Relaxed structures: amorphous SiO2/HfO2 with an oxide layer of 75% Tb and 25% Sr

Each slab has the added oxide between SiO2 below and HfO2 above. Learned potentials melted, quenched and relaxed it. DFT then relaxed only its middle, for up to 12 steps.

A slab (Hf24O107Si24Sr2Tb6), relaxed in r2SCAN:
163
Lattice="10.5 0 0 0 10.5 0 0 0 29" pbc="T T F"
O 2.121 7.28 5.138
O 0.8 4.905 5.154
O 3.674 9.359 5.443
O 4.831 1.484 5.547
O 0.813 2.128 5.499
O 10.127 7.461 5.509
O 3.021 3.514 5.614
Si 0.868 6.426 5.721
O 6.137 9.443 5.778
Si 1.425 3.586 5.902
O 0.05 10.174 5.912
Si 4.831 10.38 6.021
Si 3.241 7.932 6.109
Si 4.372 2.923 6.303
O 5.405 4.219 6.287
O 4.287 6.705 6.294
O 6.742 6.724 6.53
Si 9.913 8.779 6.462
Si 0.687 0.964 6.649
O 8.355 8.876 6.692
Si 6.857 8.357 6.774
Si 5.452 5.758 6.901
O 1.055 6.288 7.34
O 2.126 0.716 7.392
O 1.073 3.748 7.478
O 2.691 8.242 7.627
O 4.603 10.493 7.614
O 4.023 2.496 7.846
O 10.264 1.556 7.873
O 0.096 8.623 7.925
Si 3.498 0.993 8.244
Si 1.317 7.613 8.23
O 6.269 8.581 8.26
O 5.309 5.519 8.507
Si 0.381 2.865 8.632
Si 5.882 7.141 9.2
O 9.692 3.509 9.475
O 1.543 2.39 9.637
O 7.432 6.805 9.677
O 3.237 0.532 9.787
O 1.392 7.466 9.849
O 0.522 10.437 10.197
Si 1.716 0.925 10.36
O 4.986 7.645 10.392
Sr 8.831 9.839 10.77
Si 9.584 3.8 11.059
O 9.207 5.361 11.055
Si 7.774 6.084 11.071
O 6.332 0.299 11.33
O 6.648 5.025 11.415
Si 1.484 7.743 11.467
O 8.512 2.8 11.753
Tb 4.557 9.316 11.768
O 1.988 1.369 11.925
O 0.43 3.57 11.877
O 2.28 9.054 11.992
O 2.237 6.44 12.07
O 10.446 7.898 12.095
O 5.548 2.883 12.186
O 7.946 7.202 12.246
O 2.88 3.87 12.387
Si 5.938 1.331 12.516
Si 1.671 2.841 12.593
O 9.703 0.579 12.711
Si 5.854 4.385 12.663
O 4.666 5.526 12.901
Si 3.043 5.375 12.955
Si 8.772 1.839 13.06
O 4.652 0.689 13.245
Si 9.356 7.218 13.164
O 7.259 1.359 13.545
O 4.936 8.63 13.744
Tb 1.274 10.444 13.731
O 9.819 5.856 13.828
O 1.45 2.408 14.104
O 6.612 4.484 14.082
O 8.827 8.28 14.268
O 9.318 2.601 14.372
O 2.557 5.405 14.495
Tb 6.056 7.07 14.738
O 1.213 8.215 15.079
Tb 4.854 10.443 15.357
O 10.331 0.001 15.453
O 2.547 0.473 15.572
O 4.837 2.47 15.626
Tb 9.463 4.566 15.582
Tb 2.699 3.042 15.888
Hf 8.689 1.281 15.952
Hf 6.047 3.95 16.032
O 7.712 5.866 16.004
Hf 1.896 6.576 16.011
Hf 9.811 8.518 16.012
O 4.898 5.728 16.056
O 5.634 8.534 16.302
O 7.741 2.956 16.396
O 7.472 10.364 16.375
O 1.114 4.706 16.638
O 10.443 6.719 16.725
Hf 1.17 0.442 17.134
O 9.834 1.424 17.532
O 8.371 8.14 17.493
O 3.567 4.135 17.612
O 0.278 9.191 17.719
O 5.324 0.276 17.767
O 1.914 2.165 17.806
O 2.903 7.091 17.752
Hf 6.631 9.16 17.925
O 9.113 4.489 18.032
O 6.287 4.61 18.035
Hf 7.701 6.082 17.977
O 2.787 10.109 18.13
Hf 4.578 5.801 18.173
Hf 0.24 5.523 18.532
O 6.078 7.226 18.573
Si 4.13 0.27 18.843
Sr 8.644 2.305 19.342
Hf 2.87 3.294 19.333
O 9.057 6.6 19.378
Hf 9.654 8.557 19.407
O 0.925 7.173 19.541
Hf 2.361 8.521 19.451
O 3.992 1.67 19.567
O 8.024 9.778 19.629
O 1.086 4.265 19.783
O 4.143 4.851 19.905
O 4.327 9.514 19.872
O 0.867 9.751 19.988
O 2.65 3.246 21.542
O 6.147 3.248 21.544
O 9.649 3.243 21.546
O 2.649 8.494 21.558
O 6.147 8.496 21.558
O 9.648 8.492 21.556
O 2.65 0.521 21.745
O 6.152 0.521 21.747
O 9.65 0.515 21.75
O 2.649 5.773 21.742
O 6.154 5.773 21.747
O 9.651 5.771 21.743
Hf 0.9 4.658 22.028
Hf 4.4 4.661 22.028
Hf 7.902 4.658 22.031
Hf 0.901 9.906 22.041
Hf 4.4 9.908 22.041
Hf 7.899 9.906 22.043
Hf 2.651 1.997 23.127
Hf 6.15 1.996 23.128
Hf 9.651 1.992 23.13
Hf 2.65 7.239 23.137
Hf 6.152 7.242 23.139
Hf 9.652 7.239 23.137
O 0.903 3.287 23.498
O 4.396 3.289 23.498
O 7.896 3.285 23.5
O 0.9 8.534 23.513
O 4.399 8.534 23.513
O 7.895 8.533 23.514
O 0.9 0.848 23.559
O 4.4 0.85 23.558
O 7.9 0.847 23.563
O 0.899 6.092 23.558
O 4.4 6.094 23.557
O 7.905 6.092 23.561

A slab (Hf24O107Si24Sr2Tb6), relaxed in r2SCAN:
163
Lattice="10.5 0 0 0 10.5 0 0 0 29" pbc="T T F"
O 8.537 1.519 5.157
O 7.627 9.33 5.193
O 7.318 6.586 5.259
O 8.149 4.062 5.432
O 9.685 7.836 5.389
O 0.241 3.421 5.5
O 1.026 5.926 5.663
Si 9.214 2.897 5.816
O 5.529 4.662 5.804
Si 8.112 7.9 5.823
Si 7.677 0.293 5.888
Si 7.079 5.138 5.994
O 2.837 4.144 6.051
Si 0.442 7.311 6.242
O 6.146 0.677 6.321
Si 1.261 4.443 6.301
O 1.574 8.473 6.508
Si 4.309 4.074 6.73
O 4.557 2.524 7.042
O 8.451 0.153 7.306
O 9.367 2.627 7.414
O 7.882 7.853 7.444
Si 5.653 1.527 7.641
O 7.405 5.312 7.585
O 10.353 6.924 7.693
O 3.285 7.091 7.806
O 0.984 4.418 7.921
Si 2.449 8.462 7.891
Si 8.473 1.536 8.174
O 7.002 2.208 8.244
O 4.376 4.827 8.164
O 3.362 9.729 8.239
Si 7.291 6.694 8.433
O 5.745 7.101 8.582
Si 4.351 6.326 8.74
O 5.304 0.584 8.87
Si 0.117 7.493 9.178
O 1.467 8.413 9.193
Si 0.933 4.588 9.519
O 9.001 0.896 9.576
Si 4.099 10.311 9.552
O 9.538 8.588 9.703
O 8.056 6.293 9.796
O 0.561 6.167 10.007
O 10.172 3.739 10.084
O 2.183 3.98 10.247
O 3.716 6.302 10.24
Si 9.116 9.987 10.398
O 3.585 0.86 10.743
O 4.441 9.16 10.676
O 5.962 5.009 10.771
Si 7.441 5.402 11.059
Tb 4.018 4.298 11.211
O 7.712 9.692 11.164
O 8.136 3.967 11.5
O 10.272 10.384 11.504
Si 9.73 3.799 11.622
Si 4.181 10.281 11.916
Sr 2.184 7.66 12.015
O 7.852 6.396 12.289
O 5.649 0.279 12.462
O 10.272 2.51 12.465
O 10.233 5.085 12.506
Si 7.197 10.289 12.594
Si 9.927 0.932 12.679
O 8.273 1.036 12.856
Si 9.295 6.357 13.038
O 10.199 7.689 12.979
O 3.132 9.84 12.988
O 3.783 3.86 13.354
O 7.394 9.284 13.848
O 2.426 6.08 13.859
O 10.475 0.516 14.123
Si 3.581 5.071 14.456
O 8.96 6.037 14.583
O 4.957 5.837 14.85
Sr 3.074 1.809 14.877
Tb 9.553 8.852 14.872
O 6.698 1.431 15.029
Tb 8.889 2.083 15.197
Tb 0.737 5.521 15.399
O 2.719 4.388 15.746
Tb 6.985 5.879 15.733
Tb 6.51 9.873 15.844
O 7.302 3.667 15.944
O 4.402 0.167 16.02
O 4.785 3.227 16.001
O 10.062 3.722 15.998
Si 6.182 2.506 16.108
O 0.189 7.51 16.087
O 8.796 0.106 16.242
O 7.991 7.998 16.409
O 5.999 1.639 17.539
Hf 3.95 4.132 17.671
O 8.286 5.553 17.672
O 5.541 5.806 17.68
O 0.438 2.019 17.825
O 3.199 2.141 17.771
O 8.419 2.213 17.825
O 0.329 5.584 17.763
O 2.956 5.921 17.768
Hf 9.55 7.306 17.78
O 5.595 9.041 17.8
O 2.965 9.067 17.83
Hf 4.164 0.331 17.991
Hf 9.561 3.888 18.023
O 10.468 9.197 17.991
Hf 9.585 0.519 18.117
Hf 4.117 7.462 18.276
Hf 6.878 5.605 19.243
O 7.954 7.504 19.246
O 7.975 0.204 19.303
Hf 1.73 2.153 19.338
Hf 6.906 2.172 19.303
O 5.467 3.792 19.39
O 2.733 3.982 19.371
Hf 1.584 5.699 19.367
Hf 1.52 9.149 19.353
Hf 6.787 9.097 19.426
O 2.692 0.362 19.526
O 7.996 3.922 19.58
O 0.174 7.322 19.722
O 5.437 0.408 19.756
O 0.225 3.88 19.764
O 2.732 7.432 19.754
O 5.442 7.359 19.826
O 0.214 0.414 19.865
O 6.574 2.125 21.431
O 6.572 5.629 21.434
O 6.572 9.136 21.43
O 1.327 2.12 21.452
O 1.325 5.625 21.455
O 1.327 9.127 21.453
O 4.045 2.127 21.635
O 9.3 2.122 21.639
O 4.043 5.629 21.631
O 9.3 5.626 21.642
O 4.043 9.128 21.633
O 9.299 9.125 21.637
Hf 5.162 0.378 21.914
Hf 10.417 0.374 21.934
Hf 5.161 3.879 21.915
Hf 10.414 3.874 21.936
Hf 5.16 7.38 21.912
Hf 10.415 7.376 21.936
Hf 2.582 2.125 23.034
Hf 7.822 2.123 23.02
Hf 2.582 5.626 23.034
Hf 7.823 5.627 23.021
Hf 2.582 9.126 23.035
Hf 7.823 9.127 23.018
O 1.286 0.378 23.411
O 6.53 0.383 23.39
O 1.285 3.876 23.411
O 3.729 3.878 23.449
O 6.529 3.88 23.388
O 1.286 7.378 23.411
O 6.53 7.385 23.384
O 3.731 0.375 23.451
O 8.972 0.373 23.453
O 8.969 3.873 23.452
O 3.73 7.376 23.45
O 8.97 7.377 23.454

A slab (Hf24O107Si24Sr2Tb6), relaxed in r2SCAN:
163
Lattice="10.5 0 0 0 10.5 0 0 0 29" pbc="T T F"
O 0.289 7.352 5.167
O 8.168 8.371 5.166
O 7.539 0.433 5.325
O 5.524 9.154 5.297
O 8.546 5.795 5.375
O 2.95 8.216 5.372
O 7.878 3.098 5.701
Si 9.219 7.242 5.7
Si 7.068 9.426 5.767
O 3.415 0.221 6.028
Si 4.06 9.236 6.027
O 9.895 1.526 6.094
O 10.325 4.081 6.072
Si 1.636 7.568 6.093
Si 8.265 1.59 6.202
O 1.94 2.366 6.221
Si 8.732 4.411 6.194
Si 0.412 2.685 6.637
O 2.099 6.208 6.866
Si 2.875 1.327 7.071
O 9.375 7.399 7.317
O 1.203 8.597 7.283
O 7.112 9.356 7.399
O 4.313 8.902 7.578
O 4.19 2.051 7.717
O 8.316 4.594 7.737
O 7.849 1.303 7.781
O 9.588 9.929 8.031
Si 10.303 8.498 8.081
O 1.874 0.763 8.261
O 0.317 2.795 8.266
O 5.764 4.244 8.267
O 3.12 4.274 8.291
Si 2.657 5.803 8.341
Si 8.041 10.284 8.367
Si 4.426 3.384 8.62
O 3.954 6.67 8.797
Si 7.202 4.613 8.91
Si 4.221 8.246 9.03
Si 1.008 1.747 9.28
O 1.394 5.839 9.325
O 0.067 8.055 9.599
O 7.058 6.036 9.671
O 3.007 8.93 9.883
O 7.821 10.124 9.938
O 5.526 8.473 9.977
O 4.591 2.879 10.148
O 7.483 3.522 10.107
O 10.374 1.124 10.268
O 2.056 2.46 10.304
Si 0.326 6.579 10.294
O 9.392 5.842 10.396
Si 3.448 2.192 11.047
Si 7.913 6.388 11.033
O 3.685 0.6 11.308
O 8.579 7.933 11.398
Si 8.147 9.479 11.374
Si 3.119 9.554 11.367
Si 5.693 8.316 11.603
Si 7.638 3.52 11.705
O 0.976 6.652 11.74
Si 9.984 1.356 11.85
O 6.441 6.942 11.944
O 8.751 2.425 12.094
O 7.925 5.065 12.22
O 4.229 8.645 12.219
O 6.686 9.56 12.157
O 1.828 9.559 12.275
O 9.108 10.445 12.268
O 3.625 2.886 12.518
O 6.344 2.937 12.553
O 0.673 1.717 12.778
Tb 1.264 7.77 13.447
Si 4.98 2.92 13.457
Sr 2.369 0.857 13.932
Tb 7.319 0.645 14.129
O 4.929 1.505 14.286
Tb 8.164 6.104 14.384
O 4.905 4.081 14.565
O 9.924 7.457 14.708
O 2.723 6.992 14.935
O 9.372 1.03 15.103
O 1.51 9.475 15.091
O 9.178 4.339 15.178
O 6.292 6.875 15.189
O 7.58 9.358 15.283
O 7.065 2.278 15.631
Tb 4.416 5.843 15.848
Tb 9.857 9.44 15.88
Hf 8.871 2.632 16.162
Tb 4.844 2.543 16.444
Hf 2.591 8.375 16.354
O 4.469 9.076 16.516
Hf 6.917 8.116 16.747
Sr 0.104 5.894 16.787
O 3.329 4.155 16.919
O 8.253 6.551 16.927
O 0.915 8.424 17.467
O 2.986 0.903 17.611
O 2.713 6.612 17.589
O 5.74 6.456 17.71
O 8.662 9.168 17.728
O 6.063 3.791 17.822
O 9.24 4.099 17.838
O 5.794 1.187 17.931
O 9.344 1.477 17.965
Hf 7.446 5.14 18.267
Hf 4.56 10.148 18.284
O 6.194 8.925 18.578
Hf 2.749 4.847 18.748
O 1.199 3.409 18.959
O 3.627 8.59 19.262
Hf 9.241 10.208 19.268
Hf 2.396 1.78 19.358
Hf 9.648 2.821 19.427
O 3.903 3.199 19.375
Hf 1.673 7.853 19.408
Hf 5.996 2.421 19.484
Hf 5.413 7.319 19.508
O 1.008 5.997 19.58
O 7.703 3.505 19.738
O 0.414 1.094 19.894
O 3.978 5.954 19.947
O 7.203 6.24 19.879
O 0.231 9.02 19.911
O 4.098 0.745 19.986
O 7.607 0.777 19.967
O 2.253 2.117 21.571
O 5.75 2.113 21.569
O 9.253 2.111 21.569
O 2.246 7.365 21.565
O 5.752 7.362 21.567
O 9.255 7.362 21.567
O 2.251 4.838 21.76
O 5.753 4.837 21.761
O 9.252 4.833 21.756
O 2.253 10.09 21.762
O 5.752 10.086 21.759
O 9.252 10.086 21.758
Hf 0.501 5.956 22.049
Hf 4.002 5.954 22.048
Hf 7.504 5.953 22.049
Hf 0.503 0.706 22.052
Hf 4.003 0.707 22.053
Hf 7.503 0.704 22.051
Hf 2.251 8.619 23.149
Hf 5.752 8.619 23.149
Hf 9.252 8.618 23.15
Hf 2.252 3.371 23.153
Hf 5.752 3.369 23.152
Hf 9.252 3.369 23.151
O 0.502 2.079 23.524
O 4.003 2.079 23.526
O 7.502 2.078 23.521
O 0.501 7.327 23.523
O 3.998 7.329 23.516
O 7.504 7.328 23.519
O 0.5 4.52 23.578
O 4.001 4.521 23.578
O 7.503 4.52 23.579
O 0.501 9.77 23.579
O 4.002 9.769 23.578
O 7.501 9.769 23.578

A slab (Hf24O107Si24Sr2Tb6), relaxed in r2SCAN:
163
Lattice="10.5 0 0 0 10.5 0 0 0 29" pbc="T T F"
O 8.62 4.161 5.118
O 5.714 4.137 5.31
O 0.747 5.16 5.276
O 2.702 7.331 5.403
O 5.277 7.773 5.589
O 3.892 2.138 5.738
O 7.341 6.293 5.727
Si 7.195 4.681 5.788
Si 10.064 4.243 5.937
O 3.81 9.864 5.915
O 3.202 4.806 6.026
Si 2.022 5.938 5.992
Si 4.367 3.67 6.16
Si 3.845 8.242 6.157
O 0.061 2.708 6.286
Si 6.628 7.547 6.443
O 7.486 8.92 6.375
O 9.301 0.423 6.556
Si 3.911 0.792 6.696
Si 8.727 9.537 7.207
O 7.202 4.192 7.326
O 9.757 8.275 7.289
Si 9.943 1.676 7.411
O 9.688 4.899 7.389
O 1.394 6.51 7.375
O 2.667 0.768 7.706
O 5.21 1.019 7.692
O 4.679 3.568 7.75
O 3.847 7.892 7.761
O 6.277 7.185 8.01
Si 0.535 7.675 8.096
Si 8.517 4.153 8.246
O 1.433 8.998 8.339
O 8.979 2.593 8.362
O 0.371 0.977 8.542
Si 1.675 0.043 8.743
Si 5.148 2.332 8.678
O 8.257 10.079 8.657
Si 4.896 7.31 8.868
O 3.731 2.397 9.589
O 4.605 5.883 9.574
O 0.355 6.986 9.559
O 8.339 4.865 9.652
O 6.263 2.177 9.845
O 4.985 8.33 10.155
Si 8.203 9.94 10.242
O 2.126 0.369 10.267
O 8.499 8.374 10.634
O 6.67 10.213 10.702
Si 3.143 1.533 10.805
O 2.428 5.514 10.82
O 9.139 0.507 10.89
Si 1.018 6.298 10.875
Si 5.99 1.106 11.091
Si 4.064 5.452 11.076
Si 8.87 4.872 11.174
O 4.426 0.732 11.341
O 10.459 5.136 11.305
O 4.889 4.271 11.758
Si 5.088 8.174 11.784
O 8.527 3.516 11.934
O 8.042 6.043 11.924
O 2.433 2.373 12.022
O 1.097 7.499 11.989
Si 8.099 7.659 12.023
O 4.286 6.759 12.086
Tb 10.004 1.765 12.298
O 6.591 8.043 12.417
O 6.37 1.555 12.57
O 0.459 10.141 12.718
O 4.333 9.098 12.855
Si 0.296 8.554 12.995
O 9.223 8.076 13.124
Tb 6.62 3.632 13.16
Si 2.431 3.054 13.594
O 2.606 4.598 13.868
O 8.764 1.608 13.957
O 0.962 2.447 14.053
Tb 3.191 7.488 14.129
Tb 5.19 0.338 14.264
O 1.126 8.375 14.367
Tb 1.519 0.206 14.624
O 3.408 2.045 14.555
O 7.411 4.621 14.92
O 6.334 2.109 15.187
O 3.456 9.577 15.186
O 6.829 9.771 15.167
O 4.778 6.339 15.269
Hf 8.161 0.741 15.567
O 10.196 0.308 15.786
Sr 10.313 3.612 15.938
Sr 6.75 7.483 16.196
Hf 6.96 3.584 16.484
O 2.751 7.408 16.518
O 2.08 0.782 16.8
Hf 3.415 2.34 16.782
O 8.441 2.33 16.773
Hf 3.701 5.7 16.761
O 4.926 3.861 17.016
O 2.27 4.12 16.965
O 4.643 0.704 17.065
Hf 3.211 9.364 17.149
O 8.181 5.129 17.414
O 8.617 10.08 17.621
Hf 0.094 0.41 17.746
O 5.05 8.799 17.833
O 1.282 9.199 17.86
O 0.306 2.288 18.11
O 4.958 6.071 18.28
O 3.56 2.395 18.84
O 6.179 2.427 18.92
Hf 5.078 0.775 19.025
O 7.164 7.509 19.04
O 9.772 7.487 19.141
Tb 1.492 3.664 19.249
Hf 8.489 5.786 19.2
Hf 5.039 4.048 19.254
O 2.964 7.56 19.346
Hf 8.359 9.126 19.312
Hf 4.943 7.777 19.47
Hf 1.109 8.229 19.537
O 3.505 10.187 19.733
O 10.241 4.953 19.797
O 10.28 10.015 19.785
O 6.641 10.126 19.834
O 3.275 4.836 19.886
O 6.748 4.985 19.895
O 1.491 3.598 21.46
O 4.99 3.604 21.457
O 8.498 3.598 21.46
O 1.494 8.847 21.468
O 8.502 8.847 21.468
O 4.993 8.852 21.465
O 1.49 0.875 21.663
O 4.992 0.877 21.657
O 8.494 0.874 21.662
O 1.493 6.126 21.661
O 4.994 6.13 21.653
O 8.495 6.127 21.657
Hf 3.244 5.016 21.941
Hf 6.743 5.017 21.941
Hf 10.244 5.013 21.945
Hf 6.742 10.265 21.949
Hf 3.24 10.264 21.95
Hf 10.244 10.262 21.954
Hf 1.491 2.353 23.048
Hf 4.991 2.353 23.042
Hf 8.492 2.351 23.046
Hf 4.995 7.6 23.047
Hf 1.494 7.599 23.052
Hf 8.497 7.597 23.051
O 3.24 3.648 23.416
O 6.74 3.647 23.412
O 10.241 3.647 23.421
O 3.242 8.896 23.424
O 6.745 8.896 23.421
O 10.247 8.894 23.43
O 3.242 1.207 23.472
O 6.74 1.207 23.47
O 10.24 1.205 23.476
O 3.247 6.453 23.469
O 6.744 6.454 23.468
O 10.243 6.452 23.473

A slab (Hf24O107Si24Sr2Tb6), relaxed in r2SCAN:
163
Lattice="10.5 0 0 0 10.5 0 0 0 29" pbc="T T F"
O 6.755 5.609 5.219
O 3.919 6.022 5.209
O 9.316 6.219 5.226
O 10.026 8.776 5.225
O 8.464 3.611 5.393
O 1.366 6.71 5.391
O 8.96 0.891 5.608
Si 8.218 5.173 5.792
Si 10.4 7.28 5.793
O 2.693 2.35 5.906
Si 5.292 5.45 5.892
O 5.055 3.831 5.96
O 0.951 0.298 6.073
Si 9.948 10.167 6.075
Si 2.692 6.386 6.243
Si 8.991 2.382 6.312
O 4.995 1.237 6.6
Si 4.161 2.634 6.577
O 0.071 2.704 6.585
Si 1.38 1.749 6.671
O 3.12 7.67 7.137
O 5.299 9.043 7.211
O 2.547 5.173 7.336
O 5.401 6.365 7.259
O 8.339 5.241 7.411
O 10.437 7.407 7.424
O 9.418 9.768 7.574
Si 5.199 0.071 7.726
O 8.08 2.36 7.666
Si 4.609 7.704 7.794
O 3.86 3.095 8.1
O 1.715 1.569 8.235
O 6.625 0.3 8.434
Si 9.597 8.398 8.424
O 3.906 0.121 8.705
Si 3.162 4.442 8.664
O 8.208 7.57 8.693
Si 8.342 5.941 8.852
Si 7.521 1.552 8.953
Si 2.421 0.464 9.209
O 1.868 9.441 9.293
O 4.886 7.66 9.379
O 1.771 4.208 9.498
O 4.257 5.19 9.575
O 9.711 5.44 9.581
O 6.929 5.684 9.691
O 1.518 6.773 9.665
O 6.529 2.542 9.778
O 10.164 8.546 9.933
O 8.678 1.051 9.97
Si 0.779 5.381 10.027
Si 5.421 6.229 10.09
Si 1.246 8.28 10.249
O 2.478 1.007 10.728
O 10.034 2.89 11.185
Si 6.343 2.599 11.388
Si 9.146 1.484 11.491
O 5.235 6.705 11.607
O 0.775 5.183 11.67
O 1.741 8.256 11.76
O 5.795 1.118 11.929
O 5.502 3.8 11.931
Sr 4.28 9.125 11.923
O 0.103 0.629 11.984
Si 1.648 1.188 12.128
O 7.857 2.599 12.081
Si 0.344 3.7 12.327
O 8.293 0.248 12.432
O 1.667 2.759 12.537
Si 6.794 0.492 13.102
O 2.513 0.327 13.2
Tb 4.784 5.351 13.27
O 6.152 9.558 13.405
Tb 1.097 6.766 13.572
O 10.051 4.064 13.652
Tb 9.585 9.476 13.899
O 2.82 5.507 14.124
O 9.583 7.27 14.245
Tb 7.951 3.551 14.323
O 6.886 1.435 14.429
O 1.268 8.857 14.401
O 5.587 6.963 14.682
Si 2.429 9.944 14.652
O 3.928 9.351 14.756
O 9.969 0.829 14.901
O 5.766 4.171 14.875
O 2.369 2.923 15.254
Hf 5.882 8.874 15.437
O 7.894 9.26 15.396
Sr 4.567 1.869 15.722
O 0.878 6.057 15.757
O 2.149 0.444 15.868
O 7.92 5.36 15.863
Hf 2.337 4.708 15.978
Hf 0.701 1.867 16.071
O 8.949 2.846 16.113
Hf 9.578 6.652 16.215
Hf 5.881 5.705 16.268
Tb 8.147 0.702 16.497
O 5.824 10.415 16.853
O 4.029 5.062 16.996
O 5.874 7.642 17.183
O 1.02 3.662 17.268
O 6.618 2.362 17.437
O 10.069 8.1 17.43
O 10.316 0.942 17.606
Hf 8.134 3.919 17.645
O 9.602 5.343 17.892
O 6.533 5.024 18.073
O 3.699 1.109 18.435
Hf 5.825 0.922 18.702
O 7.877 0.473 18.812
O 9.161 3.084 19.135
Hf 0.467 4.245 19.117
Tb 4.684 4.591 19.243
Hf 6.208 7.939 19.169
O 2.651 3.789 19.339
O 8.075 7.684 19.264
Hf 9.988 7.858 19.387
Hf 9.664 1.013 19.465
O 5.668 9.726 19.887
Hf 2.986 1.941 19.979
O 0.817 2.326 20.021
O 5.187 2.54 19.976
O 0.497 6.173 19.951
O 0.089 9.718 19.97
O 5.425 6.412 20.056
O 4.22 0.96 21.661
O 9.471 0.966 21.659
O 4.224 4.461 21.662
O 9.474 4.467 21.661
O 4.226 7.966 21.665
O 9.477 7.959 21.662
O 1.495 0.96 21.855
O 6.745 0.962 21.858
O 1.499 4.461 21.857
O 6.749 4.462 21.856
O 1.504 7.96 21.856
O 6.751 7.959 21.858
Hf 0.381 2.711 22.142
Hf 5.631 2.712 22.145
Hf 0.383 6.212 22.146
Hf 5.635 6.211 22.146
Hf 0.384 9.709 22.142
Hf 5.632 9.71 22.146
Hf 2.966 0.959 23.244
Hf 8.216 0.961 23.243
Hf 2.967 4.458 23.246
Hf 8.218 4.461 23.245
Hf 2.97 7.96 23.247
Hf 8.22 7.96 23.246
O 4.258 2.71 23.614
O 9.508 2.713 23.611
O 4.261 6.208 23.615
O 9.512 6.211 23.617
O 4.261 9.712 23.619
O 9.51 9.713 23.61
O 1.817 2.708 23.672
O 7.068 2.713 23.673
O 1.82 6.211 23.675
O 7.071 6.21 23.675
O 1.819 9.709 23.671
O 7.07 9.709 23.672

A slab (Hf24O107Si24Sr2Tb6), relaxed in r2SCAN:
163
Lattice="10.5 0 0 0 10.5 0 0 0 29" pbc="T T F"
O 10.09 9.16 5.184
O 9.346 1.275 5.268
O 10.116 6.56 5.253
O 9.196 4.045 5.399
O 2.081 8.043 5.493
Si 0.441 7.893 5.765
O 7.469 5.895 5.934
Si 9.087 5.543 6.044
Si 9.2 10.285 5.959
O 4.703 9.292 6.083
O 7.614 9.796 6.056
O 5.853 1.203 6.25
Si 9.341 2.633 6.188
O 4.55 5.86 6.24
Si 3.198 8.731 6.565
Si 6.062 10.117 6.595
O 5.995 3.833 6.711
Si 6.083 5.442 6.707
O 0.166 2.857 7.091
Si 6.465 2.39 7.193
O 8.076 2.392 7.168
O 2.293 9.936 7.159
Si 3.392 6.002 7.441
O 0.282 7.858 7.406
O 10.027 10.475 7.365
O 1.754 5.787 7.508
O 9.614 5.577 7.621
O 3.493 7.612 7.718
O 6.267 6.156 8.15
Si 1.002 10.329 8.059
Si 0.398 6.431 8.217
O 6.15 9.936 8.211
O 3.85 4.76 8.411
O 1.461 1.271 8.64
Si 0.568 2.601 8.633
O 6.029 2.026 8.71
O 1.562 3.701 9.29
O 0.974 9.308 9.297
Si 6.3 0.552 9.391
O 7.929 0.498 9.63
Si 6.929 6.392 9.63
O 9.757 2.466 9.658
O 8.416 7.166 9.69
Si 3.003 4.286 9.75
O 0.419 6.479 9.787
O 7.1 4.971 10.332
Si 9.013 1.272 10.509
O 5.365 0.295 10.642
O 6.102 7.418 10.62
O 3.866 3.237 10.674
Si 9.679 7.023 10.666
O 2.675 5.533 10.774
Si 0.698 9.605 10.827
O 10.244 0.374 11.03
O 10.271 8.344 11.399
O 1.974 9.755 11.739
O 9.454 5.924 11.84
O 8.185 1.526 11.928
Si 6.496 7.941 12.134
O 7.535 9.232 12.121
Si 4.202 3.179 12.269
Tb 4.039 10.332 12.308
Tb 7.431 4.588 12.357
Si 2.453 5.593 12.386
O 5.745 3.287 12.794
O 5.144 8.465 12.843
Si 7.683 0.196 12.876
O 3.5 4.486 12.956
O 1.051 4.883 12.964
O 7.047 6.673 13.018
O 3.709 1.892 13.092
O 2.555 6.994 13.12
Si 10.118 5.573 13.319
O 6.221 0.586 13.481
Sr 0.659 8.912 13.723
O 9.044 4.557 13.947
O 8.881 0.006 13.977
O 10.181 6.807 14.337
O 3.007 9.739 14.381
Tb 4.168 7.555 14.589
Hf 5.702 2.193 14.702
Sr 2.134 3.771 15.26
O 6.412 4.09 15.378
O 3.882 5.417 15.408
Tb 8.224 6.322 15.53
O 7.164 1.415 15.845
O 4.137 2.475 15.834
O 6.04 6.646 15.804
Hf 8.988 0.429 15.998
Si 5.34 5.194 16.033
O 0.522 9.867 16.02
Hf 2.496 10.138 16.266
O 8.428 8.294 16.487
O 3.721 8.483 16.501
O 9.555 2.104 16.655
Tb 7.66 3.078 17.444
O 8.635 5.145 17.394
O 2.57 1.244 17.462
O 5.277 4.696 17.596
O 2.346 4.166 17.678
O 8.931 10.216 17.943
O 5.716 2.16 18.037
Hf 3.854 2.806 18.008
Tb 0.058 8.497 18.006
O 5.685 9.852 18.015
Hf 7.403 8.675 18.234
O 2.163 9.298 18.168
O 0.617 6.459 18.467
Hf 4.152 8.398 18.464
O 5.964 7.313 18.701
O 8.785 7.527 19.145
O 3.559 6.662 19.224
Hf 2.01 5.272 19.279
Hf 9.224 5.612 19.294
O 0.562 1.68 19.446
O 7.705 1.856 19.413
Hf 2.116 0.449 19.477
Hf 5.836 0.767 19.494
Hf 5.461 5.529 19.473
Hf 9.354 0.777 19.634
O 3.844 1.586 19.644
O 7.336 4.717 19.787
O 3.91 4.221 19.876
O 0.304 9.649 19.939
O 0.274 4.438 19.982
O 3.905 9.603 20.012
O 7.372 9.788 19.985
O 2.11 0.348 21.599
O 5.622 0.342 21.603
O 9.122 0.347 21.601
O 2.105 5.595 21.596
O 5.621 5.592 21.598
O 9.11 5.598 21.599
O 2.111 3.072 21.789
O 5.614 3.066 21.787
O 9.111 3.071 21.791
O 2.116 8.322 21.785
O 5.619 8.319 21.791
O 9.117 8.32 21.796
Hf 0.36 4.19 22.08
Hf 3.862 4.185 22.077
Hf 7.362 4.189 22.082
Hf 0.367 9.442 22.083
Hf 3.867 9.438 22.082
Hf 7.369 9.438 22.085
Hf 2.111 1.605 23.181
Hf 5.615 1.604 23.182
Hf 9.114 1.604 23.182
Hf 2.113 6.855 23.176
Hf 5.616 6.852 23.179
Hf 9.116 6.852 23.183
O 3.864 0.313 23.549
O 3.863 5.562 23.541
O 0.367 0.314 23.556
O 7.37 0.314 23.554
O 0.361 2.756 23.609
O 3.863 2.754 23.607
O 7.36 2.755 23.611
O 0.36 5.564 23.551
O 7.364 5.563 23.555
O 0.369 8.005 23.609
O 3.864 8.002 23.607
O 7.364 8.004 23.613
